Relaxed point defects in HfNF (P21/c)

Each is one defect in a periodic cell, named by the atoms that it adds and removes. Nearby atoms may have rearranged, and its site needn't be the most stable one. Unless it was free, the lattice is the bulk crystal's, which may come from another functional.

F in place of one Hf atom (F25Hf23N24, charge +1), loosely relaxed in r2SCAN:
72
Lattice="6.2468 -5.2906 -5.2756 6.2468 5.2906 -5.2756 3.4497 0 10.5798" pbc="T T T"
F 8.945 0.872 -7.101
Hf 10.809 -0.117 -6.741
F 9.335 -1.68 -6.278
N 11.346 1.306 -5.381
N 6.41 -1.278 -5.255
N 6.296 3.855 -5.318
N 11.758 -1.323 -5.238
F 8.535 -3.262 -4.574
F 8.505 1.721 -4.495
Hf 5.025 2.744 -4.156
Hf 10.41 -2.579 -4.13
Hf 5.062 -2.514 -4.146
Hf 6.913 0.137 -3.754
Hf 12.242 0.079 -3.753
F 8.819 -0.805 -3.446
F 6.846 4.936 -3.146
N 10.917 1.324 -2.695
N 5.574 1.369 -2.672
N 5.402 -3.878 -2.622
N 11.284 -1.353 -2.592
N 5.99 -1.337 -2.583
N 5.942 3.929 -2.625
F 2.741 0.902 -1.81
F 8.029 0.945 -1.777
F 13.314 0.838 -1.748
F 8.08 -4.232 -1.466
Hf 4.629 -0.127 -1.469
Hf 9.932 -0.12 -1.503
Hf 6.538 -2.783 -1.155
Hf 6.508 2.511 -1.088
F 3.079 -1.72 -0.876
F 8.367 -1.653 -0.808
F 8.358 3.544 -0.762
N 10.8 -1.33 0.048
N 5.155 1.296 -0.035
N 10.429 1.288 -0.047
N 5.534 -1.318 0.051
F 7.575 1.763 0.863
F 12.849 1.793 0.864
F 7.518 -3.461 0.985
Hf 9.495 2.74 1.133
Hf 4.182 -2.5 1.193
Hf 9.471 -2.548 1.172
Hf 6.027 0.086 1.534
Hf 11.316 0.083 1.489
F 13.21 -0.909 1.727
F 7.954 -0.848 1.808
F 7.905 4.41 1.825
F 2.782 -1.174 1.976
N 4.624 1.309 2.599
N 9.986 1.334 2.601
N 9.962 -3.952 2.675
N 10.376 -1.357 2.704
N 5.164 -1.346 2.726
N 10.354 3.937 2.703
F 7.099 0.888 3.481
Hf 9.009 -0.119 3.738
Hf 3.656 -0.148 3.751
Hf 8.973 5.137 3.791
Hf 10.91 2.528 4.128
Hf 5.565 -2.774 4.153
Hf 10.891 -2.776 4.193
Hf 5.5 2.505 4.154
F 7.461 -1.773 4.442
F 7.371 3.487 4.41
N 9.406 -3.982 5.242
N 9.498 1.312 5.214
N 4.582 -1.32 5.328
N 4.169 1.279 5.273
F 6.602 1.707 6.126
Hf 5.052 0.099 6.779
F 6.975 -0.88 7.081

F in place of one Hf atom (F25Hf23N24, charge -1, atomic moments summing to 1.5 μB), loosely relaxed in r2SCAN:
72
Lattice="6.2468 -5.2906 -5.2756 6.2468 5.2906 -5.2756 3.4497 0 10.5798" pbc="T T T"
F 9.067 0.943 -7.198
Hf 10.874 -0.19 -6.735
F 9.302 -1.571 -6.286
N 11.374 1.308 -5.351
N 6.408 -1.314 -5.263
N 11.77 -1.331 -5.192
F 8.572 -3.248 -4.667
F 8.524 1.705 -4.485
Hf 5.097 -2.545 -4.221
Hf 5.077 2.771 -4.156
Hf 10.415 -2.56 -4.133
Hf 6.926 0.079 -3.803
Hf 12.222 0.114 -3.755
F 8.829 -0.849 -3.46
F 6.926 -4.611 -3.351
N 5.737 -4.072 -2.743
N 5.606 1.241 -2.687
N 10.872 1.349 -2.673
N 5.956 -1.453 -2.594
N 11.271 -1.33 -2.58
N 5.769 3.778 -2.528
F 13.29 0.847 -1.766
F 2.753 0.886 -1.82
F 8.028 0.881 -1.732
Hf 4.631 -0.151 -1.48
Hf 9.937 -0.114 -1.476
Hf 15.225 -0.136 -1.518
F 8.047 -4.359 -1.232
Hf 6.527 -2.804 -1.071
Hf 6.47 2.496 -1.126
F 3.075 -1.719 -0.842
F 8.381 -1.713 -0.804
F 8.346 3.453 -0.748
N 5.11 1.292 -0.053
N 10.431 1.291 -0.023
N 5.558 -1.308 0.062
N 10.825 -1.318 0.054
F 12.866 1.807 0.85
F 7.548 1.742 0.973
F 7.514 -3.396 1.062
Hf 9.482 2.739 1.15
Hf 9.499 -2.561 1.151
Hf 4.172 -2.489 1.193
Hf 6.022 0.108 1.517
Hf 11.319 0.09 1.512
F 13.209 -0.87 1.637
F 7.947 -0.816 1.81
F 7.904 4.441 1.782
F 2.715 -1.161 1.986
N 10.016 -3.973 2.577
N 4.623 1.321 2.587
N 9.986 1.337 2.619
N 10.361 -1.353 2.695
N 5.148 -1.336 2.711
N 10.388 3.938 2.666
F 7.088 0.88 3.538
Hf 3.658 -0.134 3.76
Hf 9.022 -0.096 3.766
Hf 10.86 -2.804 4.144
Hf 5.513 2.526 4.142
Hf 5.537 -2.759 4.153
Hf 10.865 2.562 4.162
F 7.393 3.496 4.346
F 7.435 -1.751 4.441
N 9.352 -3.918 5.088
N 4.209 1.291 5.229
N 9.532 1.293 5.246
N 9.757 3.934 5.247
N 4.551 -1.319 5.305
F 6.63 1.755 6.136
Hf 5.08 0.097 6.76
F 6.988 -0.881 7.059

F in place of one Hf atom (F25Hf23N24, charge -3), loosely relaxed in r2SCAN:
72
Lattice="6.2468 -5.2906 -5.2756 6.2468 5.2906 -5.2756 3.4497 0 10.5798" pbc="T T T"
F 9.039 0.902 -7.221
Hf 10.877 -0.208 -6.752
F 9.303 -1.574 -6.226
N 11.374 1.313 -5.342
N 6.462 -1.307 -5.227
N 11.79 -1.317 -5.16
F 8.578 -3.28 -4.652
F 8.53 1.69 -4.472
Hf 5.126 -2.567 -4.223
Hf 10.425 -2.549 -4.152
Hf 5.112 2.81 -4.155
Hf 6.944 0.087 -3.794
Hf 12.231 0.12 -3.754
F 8.858 -0.863 -3.438
F 6.836 -4.636 -3.333
N 5.648 -4.047 -2.71
N 5.616 1.236 -2.711
N 10.865 1.355 -2.667
N 5.988 -1.435 -2.582
N 11.278 -1.328 -2.563
N 5.753 3.794 -2.499
F 13.287 0.842 -1.778
F 2.759 0.86 -1.832
F 8.045 0.89 -1.734
Hf 4.665 -0.143 -1.529
Hf 9.947 -0.115 -1.471
F 8.064 -4.338 -1.282
Hf 6.44 2.514 -1.172
Hf 6.521 -2.803 -1.119
F 3.079 -1.759 -0.826
F 8.388 -1.714 -0.811
F 8.338 3.453 -0.75
N 5.1 1.297 -0.063
N 10.438 1.292 -0.016
N 5.566 -1.305 0.054
N 10.825 -1.321 0.067
F 12.86 1.844 0.83
F 7.552 1.727 0.988
F 7.53 -3.433 1.056
Hf 9.503 -2.575 1.162
Hf 4.185 -2.492 1.169
Hf 9.483 2.747 1.159
Hf 6.026 0.113 1.491
Hf 11.292 0.086 1.544
F 13.187 -0.884 1.647
F 7.935 -0.834 1.796
F 7.915 4.424 1.796
F 2.719 -1.16 1.986
N 10.043 -3.989 2.543
N 4.632 1.326 2.576
N 9.938 1.334 2.62
N 10.423 3.936 2.63
N 10.342 -1.356 2.709
N 5.161 -1.334 2.696
F 7.086 0.896 3.549
Hf 3.67 -0.133 3.741
Hf 9.018 -0.107 3.813
Hf 9.011 5.156 3.806
Hf 5.515 2.526 4.144
Hf 5.543 -2.755 4.153
Hf 10.81 -2.822 4.181
Hf 10.815 2.579 4.19
F 7.424 -1.675 4.436
F 7.364 3.524 4.372
N 9.3 -3.853 5.029
N 4.206 1.289 5.21
N 9.766 3.908 5.216
N 4.551 -1.318 5.276
N 9.526 1.261 5.267
F 6.641 1.757 6.13
Hf 5.094 0.094 6.757
F 7.01 -0.883 7.061

F in place of one Hf atom (F25Hf23N24, charge -5), loosely relaxed in r2SCAN:
72
Lattice="6.2468 -5.2906 -5.2756 6.2468 5.2906 -5.2756 3.4497 0 10.5798" pbc="T T T"
F 8.935 0.84 -7.176
Hf 10.875 -0.112 -6.813
F 9.294 -1.633 -6.401
N 6.474 -1.31 -5.274
N 11.401 1.269 -5.269
N 11.706 -1.361 -5.171
F 8.574 -3.373 -4.781
F 8.528 1.725 -4.536
Hf 5.128 -2.633 -4.167
Hf 5.104 2.839 -4.165
Hf 10.366 -2.579 -4.139
Hf 10.435 2.751 -4.127
Hf 6.946 0.094 -3.821
Hf 12.223 0.076 -3.795
F 8.898 -0.886 -3.683
N 5.577 1.288 -2.751
N 5.384 -3.854 -2.609
N 11.235 -1.358 -2.57
N 6.03 -1.322 -2.635
N 10.87 1.33 -2.647
N 5.769 3.87 -2.551
F 8.311 -3.161 -2.131
F 8.066 0.768 -1.969
F 2.726 0.811 -1.914
F 13.317 0.835 -1.841
Hf 4.641 -0.138 -1.571
Hf 9.946 -0.133 -1.456
Hf 6.476 -2.81 -1.266
Hf 6.353 2.551 -1.21
F 3.043 -1.767 -0.912
F 8.319 2.921 -0.734
F 8.357 -1.31 -0.505
N 5.068 1.276 -0.105
N 5.48 -1.332 -0.003
N 10.432 1.261 0.005
N 10.896 -1.338 0.059
F 12.84 1.838 0.807
F 7.573 -3.389 0.91
Hf 9.502 -2.547 1.101
F 7.497 1.647 1.204
Hf 9.432 2.7 1.153
Hf 5.998 0.063 1.431
Hf 11.288 0.076 1.543
F 13.208 -0.815 1.597
F 7.892 4.356 1.766
F 2.704 -1.162 1.956
F 7.855 -0.838 1.953
N 10.009 -3.992 2.498
N 4.698 1.292 2.531
N 9.911 1.322 2.62
N 10.401 3.922 2.596
N 5.144 -1.362 2.667
N 10.3 -1.357 2.662
Hf 3.631 -0.098 3.702
F 7.06 0.893 3.729
Hf 8.989 -0.122 3.824
Hf 9.016 5.162 3.79
Hf 10.791 -2.808 4.142
Hf 5.509 -2.749 4.138
Hf 5.54 2.505 4.108
Hf 10.797 2.566 4.164
F 7.376 3.55 4.33
F 7.395 -1.717 4.423
F 1.731 0.025 4.382
N 9.332 -3.883 5.037
N 4.459 -1.324 5.233
N 4.196 1.306 5.159
N 9.779 3.911 5.192
N 9.495 1.274 5.251
F 6.609 1.822 6.158
Hf 5.049 0.08 6.719
F 6.982 -0.892 6.991

F in place of one Hf atom (F25Hf23N24, charge -2, atomic moments summing to 0.7 μB), loosely relaxed in r2SCAN:
72
Lattice="6.2468 -5.2906 -5.2756 6.2468 5.2906 -5.2756 3.4497 0 10.5798" pbc="T T T"
F 9.045 0.923 -7.211
Hf 10.88 -0.205 -6.755
F 9.292 -1.582 -6.258
N 6.408 -1.328 -5.261
N 11.375 1.315 -5.347
N 11.777 -1.32 -5.164
F 8.571 -3.269 -4.66
F 8.528 1.699 -4.483
Hf 5.108 -2.546 -4.179
Hf 10.421 -2.552 -4.142
Hf 5.097 2.786 -4.115
Hf 6.93 0.083 -3.793
Hf 12.227 0.121 -3.761
F 8.842 -0.86 -3.454
F 6.856 -4.621 -3.331
N 5.661 -4.044 -2.71
N 5.623 1.233 -2.712
N 10.87 1.355 -2.671
N 5.979 -1.432 -2.592
N 11.272 -1.326 -2.567
N 5.764 3.798 -2.499
F 13.296 0.847 -1.764
F 2.76 0.879 -1.835
F 8.04 0.885 -1.744
Hf 4.658 -0.142 -1.508
Hf 9.942 -0.111 -1.477
F 8.056 -4.351 -1.256
Hf 6.446 2.52 -1.162
Hf 6.522 -2.808 -1.107
F 3.077 -1.735 -0.844
F 8.388 -1.717 -0.81
F 8.344 3.45 -0.746
N 5.099 1.297 -0.061
N 10.44 1.295 -0.022
N 5.564 -1.303 0.053
N 10.822 -1.316 0.063
F 12.868 1.828 0.846
F 7.552 1.732 0.986
F 7.525 -3.415 1.062
Hf 9.483 2.743 1.145
Hf 9.5 -2.561 1.157
Hf 4.18 -2.491 1.176
Hf 6.023 0.114 1.497
Hf 11.31 0.094 1.525
F 13.198 -0.885 1.647
F 7.946 -0.822 1.804
F 7.911 4.435 1.791
F 2.718 -1.159 1.987
N 10.019 -3.974 2.581
N 4.627 1.326 2.584
N 9.964 1.337 2.614
N 10.407 3.939 2.644
N 10.362 -1.352 2.701
N 5.155 -1.331 2.7
F 7.084 0.883 3.55
Hf 3.666 -0.133 3.748
Hf 9.016 -0.102 3.782
Hf 8.985 5.125 3.767
Hf 5.543 -2.754 4.147
Hf 5.513 2.53 4.141
Hf 10.861 -2.806 4.153
Hf 10.844 2.57 4.168
F 7.376 3.506 4.348
F 7.439 -1.738 4.42
N 9.343 -3.924 5.086
N 4.207 1.293 5.229
N 9.532 1.279 5.248
N 9.754 3.918 5.231
N 4.557 -1.314 5.29
F 6.639 1.755 6.153
Hf 5.084 0.102 6.759
F 7.001 -0.89 7.052

F in place of one Hf atom (F25Hf23N24, charge -4, atomic moments summing to 0.7 μB), loosely relaxed in r2SCAN:
72
Lattice="6.2468 -5.2906 -5.2756 6.2468 5.2906 -5.2756 3.4497 0 10.5798" pbc="T T T"
F 8.958 0.861 -7.171
Hf 10.86 -0.141 -6.803
F 9.28 -1.657 -6.422
N 6.456 -1.329 -5.267
N 11.411 1.289 -5.332
N 11.676 -1.358 -5.178
F 8.575 -3.383 -4.782
F 8.53 1.737 -4.542
Hf 5.1 -2.616 -4.189
Hf 5.1 2.834 -4.17
Hf 10.355 -2.593 -4.109
Hf 6.931 0.089 -3.81
Hf 12.21 0.079 -3.807
F 8.892 -0.864 -3.695
N 5.458 -3.922 -2.668
N 5.574 1.284 -2.734
N 10.868 1.321 -2.679
N 5.977 -1.359 -2.625
N 11.245 -1.36 -2.567
N 5.777 3.876 -2.565
F 8.347 -3.063 -2.203
F 8.051 0.767 -1.954
F 2.718 0.821 -1.91
F 13.308 0.841 -1.822
Hf 4.632 -0.139 -1.547
Hf 9.938 -0.137 -1.467
Hf 6.544 -2.798 -1.241
Hf 6.347 2.55 -1.196
F 3.061 -1.755 -0.922
F 8.309 2.983 -0.738
F 8.336 -1.332 -0.497
N 5.071 1.275 -0.081
N 5.518 -1.331 0.003
N 10.423 1.265 -0.015
N 10.876 -1.333 0.059
F 12.825 1.814 0.838
F 7.564 -3.396 0.906
Hf 4.19 -2.528 1.139
Hf 9.495 -2.534 1.124
Hf 9.435 2.702 1.145
F 7.51 1.644 1.175
Hf 6.014 0.066 1.448
Hf 11.297 0.084 1.528
F 13.214 -0.815 1.598
F 7.88 4.372 1.76
F 2.72 -1.151 1.938
F 7.877 -0.856 1.966
N 9.976 -3.978 2.546
N 4.703 1.284 2.557
N 9.928 1.325 2.615
N 10.381 3.926 2.608
N 5.143 -1.369 2.665
N 10.332 -1.352 2.676
Hf 3.634 -0.106 3.71
F 7.072 0.877 3.719
Hf 9.004 -0.12 3.814
Hf 9 5.134 3.785
Hf 5.504 -2.757 4.126
Hf 10.815 -2.801 4.149
Hf 5.532 2.5 4.126
Hf 10.808 2.563 4.168
F 1.702 0.118 4.296
F 7.383 3.534 4.34
F 7.406 -1.774 4.429
N 9.344 -3.938 5.101
N 4.471 -1.321 5.244
N 4.173 1.308 5.185
N 9.783 3.914 5.207
N 9.51 1.267 5.256
F 6.602 1.822 6.154
Hf 5.032 0.087 6.734
F 6.957 -0.887 6.98

F in place of one Hf atom (F25Hf23N24, charge +2, atomic moments summing to 0.7 μB), loosely relaxed in r2SCAN:
72
Lattice="6.2468 -5.2906 -5.2756 6.2468 5.2906 -5.2756 3.4497 0 10.5798" pbc="T T T"
F 12.445 0.104 -8.221
F 9.047 0.915 -7.101
Hf 10.885 -0.066 -6.726
F 9.408 -1.582 -6.21
N 6.525 -1.305 -5.259
N 11.865 -1.329 -5.308
N 11.358 1.28 -5.321
F 8.558 -3.299 -4.621
F 8.498 1.693 -4.509
Hf 5.114 -2.47 -4.253
Hf 10.41 -2.562 -4.178
Hf 10.374 2.762 -4.026
Hf 7.003 0.041 -3.871
Hf 12.254 0.103 -3.746
F 8.854 -0.835 -3.516
N 5.587 -3.824 -2.68
N 11.254 -1.353 -2.653
N 10.917 1.329 -2.656
N 5.573 1.732 -2.674
N 5.952 -1.242 -2.573
N 5.742 3.017 -2.634
F 8.035 0.907 -1.781
F 13.347 0.872 -1.809
F 2.83 1.008 -1.819
F 8.002 -4.284 -1.461
Hf 9.959 -0.109 -1.474
Hf 4.575 -0.229 -1.384
Hf 6.547 -2.75 -1.058
Hf 6.647 2.418 -0.857
F 3.055 -1.667 -0.834
F 8.368 -1.642 -0.799
F 8.426 3.534 -0.674
N 5.189 1.245 -0.068
N 10.855 -1.318 0.042
N 10.458 1.296 -0.012
N 5.475 -1.351 0.096
F 12.91 1.833 0.828
F 7.519 -3.395 0.953
F 7.613 1.762 0.973
Hf 9.505 -2.532 1.147
Hf 9.562 2.768 1.176
Hf 11.36 0.097 1.517
Hf 6.007 0.048 1.588
F 13.315 -0.805 1.735
F 7.956 -0.846 1.839
F 7.943 4.432 1.81
F 2.64 -1.242 2.048
N 4.573 1.294 2.529
N 10.04 -3.94 2.593
N 5.113 -1.354 2.732
N 10.418 -1.341 2.699
N 10.014 1.345 2.65
N 10.455 3.967 2.67
F 7.074 0.885 3.484
Hf 9.055 -0.113 3.74
Hf 9.028 5.189 3.706
Hf 3.613 -0.149 3.754
Hf 10.955 -2.804 4.127
Hf 5.436 2.48 4.087
Hf 5.575 -2.772 4.175
Hf 10.861 2.595 4.177
F 7.319 3.499 4.306
F 7.509 -1.732 4.452
N 9.408 -3.911 5.124
N 4.115 1.293 5.199
N 9.736 3.961 5.213
N 4.611 -1.306 5.304
N 9.468 1.271 5.292
F 6.538 1.71 6.016
Hf 8.369 2.813 6.04
Hf 5.094 0.111 6.716
F 7.013 -0.797 7.094

N in place of one F atom (F23Hf24N25, charge -2), loosely relaxed in r2SCAN:
72
Lattice="6.2468 -5.2906 -5.2756 6.2468 5.2906 -5.2756 3.4497 0 10.5798" pbc="T T T"
F 8.942 0.844 -7.077
Hf 10.844 -0.144 -6.725
F 9.326 -1.691 -6.225
N 6.44 -1.299 -5.263
N 11.39 1.262 -5.307
N 11.766 -1.345 -5.175
N 6.452 3.971 -5.198
F 8.572 -3.444 -4.618
F 8.53 1.697 -4.489
Hf 5.084 -2.541 -4.159
Hf 10.424 -2.546 -4.102
Hf 5.115 2.755 -4.128
Hf 6.94 0.086 -3.781
Hf 12.262 0.117 -3.754
Hf 6.935 -5.139 -3.584
F 8.866 -0.903 -3.518
N 5.407 -3.976 -2.705
N 5.605 1.301 -2.685
N 10.909 1.35 -2.666
N 6.018 -1.389 -2.62
N 11.303 -1.319 -2.55
N 5.935 3.92 -2.545
N 7.976 -4.356 -1.895
F 2.745 0.842 -1.835
F 8.043 0.863 -1.811
F 13.362 0.829 -1.722
Hf 4.673 -0.174 -1.492
Hf 9.96 -0.097 -1.464
Hf 15.29 -0.097 -1.417
Hf 6.552 -2.939 -1.231
Hf 6.445 2.509 -1.111
F 3.107 -1.804 -0.941
F 8.347 3.379 -0.792
F 8.41 -1.633 -0.742
N 5.093 1.279 -0.045
N 10.399 1.325 -0.014
N 5.547 -1.33 0.055
N 10.875 -1.277 0.076
F 7.541 1.709 0.931
F 12.844 1.786 0.869
F 7.566 -3.492 0.999
Hf 4.192 -2.517 1.135
Hf 9.488 -2.509 1.155
Hf 9.457 2.781 1.166
Hf 5.99 0.071 1.505
Hf 11.32 0.136 1.528
F 2.607 -1.055 1.618
F 13.229 -0.888 1.747
F 7.92 4.386 1.791
F 7.905 -0.857 1.868
N 9.963 -3.933 2.628
N 4.704 1.371 2.608
N 9.961 1.365 2.628
N 4.996 -1.308 2.695
N 10.37 -1.317 2.694
N 10.367 3.972 2.732
F 7.103 0.885 3.595
Hf 9.022 -0.086 3.793
Hf 3.575 0.07 3.765
Hf 10.854 -2.75 4.171
Hf 5.465 -2.681 4.157
Hf 5.56 2.563 4.169
Hf 10.844 2.558 4.195
F 7.419 -1.787 4.437
F 7.479 3.519 4.427
N 9.545 -3.972 5.29
N 9.502 1.301 5.265
N 4.205 1.36 5.263
N 4.514 -1.273 5.358
F 6.644 1.782 6.166
Hf 5.052 0.114 6.805
F 6.986 -0.89 7.034

N in place of one F atom (F23Hf24N25, charge -1, atomic moments summing to 0.8 μB), loosely relaxed in r2SCAN:
72
Lattice="6.2468 -5.2906 -5.2756 6.2468 5.2906 -5.2756 3.4497 0 10.5798" pbc="T T T"
F 8.941 0.853 -7.082
Hf 10.833 -0.14 -6.759
F 9.325 -1.697 -6.234
N 6.44 -1.296 -5.257
N 11.415 1.26 -5.325
N 11.744 -1.336 -5.189
N 6.451 3.973 -5.199
F 8.578 -3.444 -4.607
F 8.543 1.693 -4.488
Hf 5.08 -2.537 -4.164
Hf 10.424 -2.545 -4.105
Hf 5.117 2.758 -4.132
Hf 6.944 0.09 -3.784
Hf 12.263 0.112 -3.743
Hf 6.941 -5.139 -3.615
F 8.867 -0.906 -3.517
N 5.422 -3.972 -2.712
N 5.609 1.309 -2.679
N 10.929 1.351 -2.663
N 6.011 -1.384 -2.614
N 11.289 -1.33 -2.55
N 5.948 3.933 -2.545
N 7.992 -4.354 -1.901
F 2.746 0.84 -1.832
F 8.047 0.866 -1.81
F 13.361 0.818 -1.73
Hf 4.664 -0.17 -1.512
Hf 9.949 -0.1 -1.453
Hf 15.286 -0.095 -1.418
Hf 6.571 -2.931 -1.242
Hf 6.457 2.511 -1.121
F 3.112 -1.81 -0.94
F 8.346 3.39 -0.793
F 8.404 -1.64 -0.749
N 5.11 1.273 -0.038
N 10.398 1.325 -0.016
N 5.533 -1.337 0.052
N 10.863 -1.277 0.077
F 7.536 1.709 0.932
F 12.844 1.785 0.867
F 7.563 -3.498 0.988
Hf 4.185 -2.522 1.139
Hf 9.481 -2.509 1.168
Hf 9.451 2.78 1.174
Hf 5.986 0.075 1.508
Hf 11.315 0.136 1.534
F 2.607 -1.053 1.614
F 13.23 -0.884 1.749
F 7.909 4.381 1.783
F 7.892 -0.861 1.862
N 9.966 -3.933 2.632
N 4.701 1.366 2.626
N 9.959 1.364 2.629
N 4.979 -1.31 2.699
N 10.361 -1.316 2.697
N 10.358 3.973 2.732
F 7.095 0.879 3.591
Hf 9.016 -0.085 3.795
Hf 3.582 0.051 3.787
Hf 5.473 -2.687 4.182
Hf 10.856 -2.745 4.17
Hf 5.566 2.561 4.193
Hf 10.849 2.559 4.188
F 7.418 -1.787 4.438
F 7.479 3.517 4.431
N 9.546 -3.969 5.289
N 9.507 1.306 5.267
N 4.21 1.357 5.272
N 4.514 -1.277 5.363
F 6.647 1.786 6.171
Hf 5.055 0.116 6.815
F 6.987 -0.888 7.037

N in place of one Hf atom (F24Hf23N25, charge +1), loosely relaxed in r2SCAN:
72
Lattice="6.2468 -5.2906 -5.2756 6.2468 5.2906 -5.2756 3.4497 0 10.5798" pbc="T T T"
N 12.226 -0.341 -8.861
N 11.849 0.846 -8.385
F 9.08 1.049 -7.145
Hf 10.842 -0.151 -6.682
F 9.288 -1.487 -6.171
N 11.405 1.319 -5.433
N 11.774 -1.343 -5.263
N 6.45 -1.176 -5.265
N 6.033 4.456 -4.802
F 8.545 -3.244 -4.611
F 8.561 1.651 -4.494
Hf 5.136 -2.574 -4.288
Hf 10.415 -2.585 -4.151
Hf 5.009 2.635 -4.146
Hf 6.96 0.097 -3.781
Hf 12.258 0.091 -3.785
F 8.831 -0.833 -3.39
N 5.589 1.291 -2.681
N 10.926 1.343 -2.707
N 5.989 -1.519 -2.595
N 11.316 -1.341 -2.629
N 5.997 3.965 -2.638
F 2.777 0.946 -1.783
F 13.307 0.872 -1.78
F 8.028 0.921 -1.732
F 8.039 -4.288 -1.511
Hf 4.646 -0.176 -1.482
Hf 9.967 -0.107 -1.512
Hf 15.225 0.027 -1.482
Hf 6.504 2.482 -1.114
Hf 6.576 -2.728 -1.045
F 3.1 -1.697 -0.782
F 8.354 3.511 -0.766
F 8.409 -1.669 -0.748
N 5.164 1.279 -0.056
N 10.885 -1.318 0.005
N 10.399 1.302 -0.037
N 5.599 -1.316 0.09
F 12.891 1.731 0.828
F 7.565 1.771 0.891
F 7.564 -3.444 0.972
Hf 9.529 -2.56 1.112
Hf 4.182 -2.48 1.202
Hf 9.481 2.757 1.189
Hf 6.033 0.114 1.546
Hf 11.349 0.067 1.45
F 13.185 -0.979 1.84
F 7.932 4.441 1.782
F 2.705 -1.175 1.944
F 7.937 -0.811 1.873
N 10.03 -3.969 2.531
N 4.618 1.319 2.574
N 10.085 1.323 2.605
N 10.35 -1.331 2.653
N 5.118 -1.321 2.751
N 10.347 3.951 2.898
F 7.119 0.935 3.506
Hf 9.043 -0.095 3.745
Hf 3.648 -0.119 3.769
Hf 10.887 -2.743 4.121
Hf 10.981 2.427 4.074
Hf 5.551 2.517 4.098
Hf 5.527 -2.748 4.177
F 7.483 3.447 4.439
F 7.409 -1.697 4.527
N 9.414 -3.741 4.992
N 4.244 1.288 5.207
N 9.56 1.467 5.228
N 4.536 -1.329 5.4
F 6.632 1.653 6.168
Hf 5.09 0.096 6.799
F 6.976 -0.893 7.175

N in place of one Hf atom (F24Hf23N25, charge +3), loosely relaxed in r2SCAN:
72
Lattice="6.2468 -5.2906 -5.2756 6.2468 5.2906 -5.2756 3.4497 0 10.5798" pbc="T T T"
N 12.533 0.015 -10.045
N 12.327 -0.028 -8.758
F 9.048 0.96 -7.126
Hf 10.815 -0.158 -6.688
F 9.289 -1.624 -6.316
N 11.35 1.296 -5.407
N 11.762 -1.354 -5.308
N 6.406 -1.28 -5.258
F 8.547 -3.272 -4.627
F 8.552 1.651 -4.514
Hf 5.082 -2.474 -4.157
Hf 10.424 -2.614 -4.132
Hf 4.973 2.618 -4.104
Hf 6.954 0.121 -3.766
Hf 12.225 0.11 -3.798
F 8.823 -0.858 -3.454
N 5.653 -4.202 -2.855
N 6.006 4.057 -2.847
N 10.912 1.326 -2.703
N 5.551 1.355 -2.681
N 5.951 -1.429 -2.579
N 11.32 -1.358 -2.637
F 2.727 0.901 -1.815
F 8 0.88 -1.812
F 13.298 0.892 -1.782
Hf 15.184 -0.055 -1.654
F 8.049 -4.313 -1.504
Hf 9.948 -0.131 -1.534
Hf 4.627 -0.176 -1.426
Hf 6.543 -2.809 -1.093
Hf 6.509 2.493 -1.086
F 3.087 -1.702 -0.837
F 8.374 -1.71 -0.764
F 8.365 3.497 -0.759
N 10.403 1.279 -0.054
N 10.852 -1.336 -0.002
N 5.194 1.27 -0.047
N 5.567 -1.344 0.087
F 7.526 -3.474 0.938
F 12.887 1.712 0.879
F 7.574 1.76 0.862
Hf 9.496 -2.554 1.089
Hf 9.492 2.703 1.144
Hf 4.161 -2.491 1.208
Hf 11.361 0.048 1.423
Hf 6.042 0.069 1.545
F 13.242 -0.929 1.74
F 7.923 4.462 1.807
F 7.961 -0.833 1.876
F 2.71 -1.162 1.952
N 9.939 -3.964 2.599
N 4.637 1.3 2.592
N 10.082 1.282 2.592
N 10.39 -1.375 2.67
N 5.122 -1.342 2.76
N 10.325 3.921 2.901
F 7.146 0.921 3.525
Hf 9.046 -0.122 3.722
Hf 3.658 -0.141 3.77
Hf 11.003 2.371 4.039
Hf 10.906 -2.755 4.131
Hf 5.553 2.505 4.105
Hf 5.541 -2.776 4.163
F 7.465 -1.82 4.497
F 7.55 3.503 4.498
N 4.235 1.283 5.247
N 9.577 1.48 5.246
N 9.463 -4.059 5.266
N 4.554 -1.34 5.413
F 6.614 1.659 6.191
Hf 5.073 0.088 6.792
F 6.975 -0.946 7.088
